Tetragonal CuAl2AsS2 from first principles

CuAl2AsS2 was built from CuAl2AsSe2 (I-4m2; itself a constructed crystal) by replacing Se by S.

How was it computed?
The geometry is from HSE06 (our DFT code, 420 eV cutoff) under symmetry constraints. Single-point runs followed with G0W0@r2SCAN (VASP). Values from r2SCAN (our DFT code) follow a separate relaxation.

Computing times, on virtual CPUs of a shared AMD EPYC server
Method | k-points | One run
HSE06 (our DFT code) | 7×7×7 | 53 s on 4 CPUs
r2SCAN (our DFT code) | 7×7×7 | 48 s on 1 CPU
MS2 (GPAW) | 7×7×7 | not given
TASK (VASP) | 7×7×7 | not given
DD-r2SCANH (VASP) | 4×4×4 | not given
G0W0@r2SCAN (VASP) | 4×4×4 | not given
evGW0@r2SCAN (VASP) | 3×3×3 | not given
One run is the wall time to compute the 6-atom cell from scratch, at fixed geometry with those k-points, plus any analysis of its bands, orbitals and charges, which differs between methods. One run of DD-r2SCANH (VASP) leaves out the run for its permittivity.

The G0W0@r2SCAN gap is rough, as its basis and k-mesh aren't fully converged. The formation energy's elemental references include the S8 molecule.

Where are the atoms?
data_CuAl2AsS2
_symmetry_space_group_name_H-M 'I-4m2'
_symmetry_Int_Tables_number 119
_cell_length_a 3.84
_cell_length_b 3.84
_cell_length_c 16.303
_cell_angle_alpha 90
_cell_angle_beta 90
_cell_angle_gamma 90
loop_
_atom_site_label
_atom_site_fract_x
_atom_site_fract_y
_atom_site_fract_z
Al1 0 0 0.3396
Cu1 0 0 0
As1 0 0.5 0.25
S1 0.5 0 0.0819

Al has 2 As at 2.41 and 2 S at 2.31 Å; Cu has 4 S at 2.34 Å.

What is known of its stability?
At 0 K, HSE06 finds no imaginary vibration at the zone centre.

What does the calculation predict?
Property | HSE06 | G0W0@r2SCAN | r2SCAN
Band gap (eV) | 2.02 | 1.73 | 1.31
Formation energy (eV/atom) | −0.828 | n/a | −0.832
Volume per atom (Å³) | 20.03 | n/a | 19.79
Harmonic-mean electron mass (m_e) | n/a | n/a | 0.327
Harmonic-mean hole mass (m_e) | n/a | n/a | 0.59

In HSE06 the gap is direct. The self-consistent evGW0@r2SCAN in the program VASP gives a band gap of 1.79 eV. TASK in the program VASP disagrees on the harmonic-mean hole mass, giving 0.79 m_e.